Relaxed surfaces of CrTeCs (P4/nmm)

Miller indices refer to the conventional cell with roughly a = 4.6 Å, c = 10.1 Å. A slab's termination, or an adsorbate's site, needn't be the most stable one. Unless it was free, the lattice is the bulk crystal's, which may come from another functional.

A (001) slab (4 Cr, 4 Cs and 4 Te atoms), relaxed in r2SCAN+rVV10:
12
Lattice="4.8094 0 0 0 4.8094 0 0 0 31.0518" pbc="T T F"
Cs 1.202 1.202 8.143
Te 3.607 3.607 9.707
Cr 3.607 1.202 11.202
Cr 1.202 3.607 11.202
Te 1.202 1.202 12.712
Cs 3.607 3.607 14.221
Cs 1.202 1.202 16.83
Te 3.607 3.607 18.34
Cr 3.607 1.202 19.85
Cr 1.202 3.607 19.85
Te 1.202 1.202 21.345
Cs 3.607 3.607 22.909
